Relaxed structures: Zn0.6875Cd0.3125Se/Zn0.5625Mg0.4375S0.0625Se0.6875Te0.25 on Zn0.875Cd0.125Se(001)

Each layer is strained to the substrate's lattice, and an alloy is one quasirandom cell.

Bulk Zn0.5625Mg0.4375S0.0625Se0.6875Te0.25, strained in its (001) plane (7 Mg, 1 S, 11 Se, 4 Te and 9 Zn atoms), relaxed in r2SCAN+rVV10:
32
Lattice="8.0695 0 0 0 8.0695 0 0 0 12.1469" pbc="T T T"
Mg 4.031 0.002 0.761
Zn 3.994 4.057 0.784
Zn 0.03 0.022 1
Zn 0.027 4.021 0.964
Se 6.001 4.023 2.245
Se 6.064 0.013 2.337
Se 2.059 4.065 2.308
Se 2.027 8.039 2.387
Zn 5.98 2.048 3.688
Zn 2.095 2.051 3.679
Zn 1.981 6.015 3.8
Mg 6.161 6.021 3.865
Se 4.021 2.049 5.156
Te 0.024 2.052 5.236
Se 3.974 6.024 5.2
S 0.124 5.936 5.27
Mg 3.869 0.003 6.657
Mg 3.98 4.034 6.766
Zn 0.082 4.126 6.807
Mg 0.173 7.845 6.77
Se 6.101 4.09 8.178
Te 6.022 0.008 8.273
Se 1.99 4.054 8.39
Se 2.063 8.062 8.47
Mg 5.942 2.19 9.843
Zn 2.047 2.05 9.862
Mg 5.937 5.938 9.892
Zn 2.056 6.032 9.879
Se 3.957 2.106 11.425
Se 3.953 5.988 11.437
Te 0.032 2.018 11.497
Te 0.036 6.06 11.525

A superlattice of the two layers (6 Cd, 9 Mg, 2 S, 41 Se, 5 Te and 33 Zn atoms), relaxed in r2SCAN:
96
Lattice="8.0695 0 0 0 8.0695 0 0 0 35.9101" pbc="T T T"
Cd 4.051 0.017 0.706
Zn 4.04 4.051 0.722
Zn 0.021 4.175 0.735
Zn 0.023 7.931 0.69
Se 2.029 4.054 2.169
Se 6.063 4.071 2.172
Se 1.915 8.046 2.225
Se 6.187 8.029 2.233
Zn 1.98 2.023 3.577
Zn 6.117 2.023 3.571
Zn 1.999 6.042 3.629
Zn 6.082 6.04 3.672
Se 4.045 1.921 4.913
Se 4.021 6.143 5.011
Se 0.016 2.033 5.06
Se 0.031 6.036 5.114
Zn 0.028 0.024 6.504
Zn 4.013 0.033 6.489
Zn 0.029 4.01 6.518
Cd 4.001 3.995 6.525
Se 6.052 0.008 7.872
Se 2.023 0.109 7.984
Se 6.169 4.033 7.982
Se 1.897 3.925 8.095
Zn 1.981 1.996 9.606
Cd 6.104 1.991 9.617
Cd 1.979 6.08 9.593
Cd 6.112 6.085 9.602
Se 3.933 2.112 11.097
Se 0.113 1.983 11.24
Se 4.043 5.95 11.208
Se 0.011 6.078 11.352
Zn 0.029 0.027 12.743
Cd 4.024 0.029 12.697
Zn 0.024 4.005 12.676
Zn 4.011 4.005 12.681
Se 2.012 4.022 14.135
Se 6.06 4 14.089
Se 6.154 0.018 14.231
Se 1.931 0.006 14.274
Zn 6.089 6.007 15.547
Zn 2 2.053 15.621
Zn 6.075 2.05 15.607
Zn 1.989 6.011 15.599
Se 4.054 6 16.939
Se 4.039 2.066 16.999
Se 8.059 6.026 17.043
Se 0.003 2.025 17.059
Zn 4.054 4.061 18.44
Zn 8.064 4.023 18.478
Mg 4.04 8.041 18.468
Zn 0.006 8.063 18.469
Se 6.049 4.027 19.887
Se 2.029 4.069 19.87
Se 6.115 0 19.951
Se 1.961 8.018 19.964
Zn 2.066 2.049 21.255
Zn 6.019 2.036 21.314
Zn 1.938 6 21.418
Mg 6.162 6.026 21.502
Se 4.014 2.049 22.74
Se 3.954 6.036 22.818
Te 0.043 2.055 22.888
S 0.109 5.944 22.935
Mg 3.881 0.027 24.289
Mg 3.993 4.028 24.38
Mg 0.174 7.859 24.441
Zn 0.08 4.126 24.482
Te 6.015 0.014 25.945
Se 6.086 4.077 25.855
Se 2.011 4.054 26.043
Se 2.079 8.058 26.123
Zn 2.052 2.047 27.525
Mg 5.938 2.185 27.551
Mg 5.919 5.938 27.571
Zn 2.056 6.03 27.558
Se 3.944 2.107 29.128
Se 3.944 5.994 29.14
Te 0.045 2.013 29.188
Te 0.03 6.059 29.211
Mg 3.99 0.009 30.628
Zn 3.951 4.06 30.65
Zn 0.032 4.019 30.811
Zn 0.03 0.018 30.858
Se 5.996 4.022 32.083
Se 6.04 0.017 32.185
Se 2.03 4.07 32.221
Se 2.017 8.035 32.294
Zn 5.974 2.054 33.546
Zn 2.09 2.044 33.611
Mg 6.14 6.017 33.704
Zn 1.944 6.025 33.762
Te 8.051 2.037 35.135
Se 4.051 2.136 35.066
Se 3.999 5.95 35.099
S 0.052 6.039 35.194
